Relaxed point defects in Ga5As3Te3 (Cm)

Each is one defect in a periodic cell, named by the atoms that it adds and removes. Nearby atoms may have rearranged, and its site needn't be the most stable one. Unless it was free, the lattice is the bulk crystal's, which may come from another functional.

Ga in place of one Te atom (As15Ga26Te14, charge +1), loosely relaxed in r2SCAN:
55
Lattice="-9.4256 0 6.6363 0 12.3115 0 -8.2942 6.1557 -6.7021" pbc="T T T"
Te -8.301 6.151 -4.385
As -8.327 10.309 -4.285
As -8.31 14.314 -4.225
As -11.854 16.457 -4.178
Ga -9.526 8.331 -3.452
Ga -5.969 14.502 -3.468
Ga -6.035 10.29 -3.351
Ga -9.513 16.297 -3.426
Ga -12.963 6.157 -3.211
Ga -5.895 6.217 -3.169
Ga -9.418 12.281 -3.244
Ga -5.987 10.169 -0.909
Te -9.587 4.173 -0.796
Te -2.519 4.23 -0.825
As -12.766 6.201 -0.791
Te -9.58 8.098 -0.812
Te -2.551 8.155 -0.781
Te -13.171 10.368 -0.829
As -9.158 12.205 -0.81
As -16.339 12.321 -0.78
As -2.262 12.279 -0.793
Te -13.08 14.248 -0.807
Te -6.034 14.232 -0.831
As -5.68 6.218 -0.737
Ga -10.605 10.401 -0.058
Ga -10.489 14.115 -0.072
Ga -17.683 14.209 -0.076
Ga -14.067 16.599 -0.062
Ga -3.477 1.916 -0.026
Ga -7.047 4.311 -0.039
Ga -14.153 8.036 -0.038
Ga -7.043 8.091 0.079
Ga -3.574 10.441 0.064
Te -7.052 12.244 2.248
Te -14.16 12.359 2.193
Te -10.632 6.171 2.289
Te -3.538 6.153 2.304
As -7.106 4.136 2.448
As -14.194 4.208 2.425
As -14.252 8.234 2.443
As -10.656 10.294 2.428
As -10.625 14.294 2.408
As -3.558 2 2.459
As -7.121 8.121 2.528
Ga -8.302 2.125 3.205
Ga -11.864 3.983 3.184
Ga -4.781 3.988 3.242
Ga -11.921 8.329 3.22
Ga -4.78 8.303 3.278
Ga -8.333 10.123 3.257
Ga -11.771 12.306 3.394
Ga -8.24 6.12 3.506
Te -8.433 1.927 5.835
Te -8.365 10.378 5.879
Ga -9.405 4.287 6.588
